Relaxed crystal structures

Li2ZnAl2O5 (C2/m), relaxed in r2SCAN:
{"group": "C2/m", "cell": {"a": 4.94, "b": 14.23, "c": 5.066, "beta": 109.55}, "sites": [["Zn", "2a", 0, 0, 0], ["Zn", "2d", 0, 0.5, 0.5], ["Al", "4g", 0, 0.201, 0], ["Al", "4g", 0, 0.3978, 0], ["Li", "4h", 0, 0.1045, 0.5], ["Li", "4h", 0, 0.2964, 0.5], ["O", "4i", 0.7154, 0, 0.2277], ["O", "8j", 0.743, 0.1995, 0.2121], ["O", "8j", 0.7532, 0.3925, 0.2228]]}

Li2ZnSiO4 (Pc), relaxed in r2SCAN:
{"group": "Pc", "cell": {"a": 4.944, "b": 5.297, "c": 7.926, "beta": 128.33}, "sites": [["Li", "2a", 0, 0.1763, 0], ["Li", "2a", 0.2508, 0.3413, 0.7518], ["Zn", "2a", 0.5068, 0.1692, 0.5051], ["Si", "2a", 0.7577, 0.3276, 0.2517], ["O", "2a", 0.0887, 0.3212, 0.2519], ["O", "2a", 0.4315, 0.184, 0.0348], ["O", "2a", 0.6499, 0.3802, 0.7514], ["O", "2a", 0.8676, 0.1827, 0.4692]]}
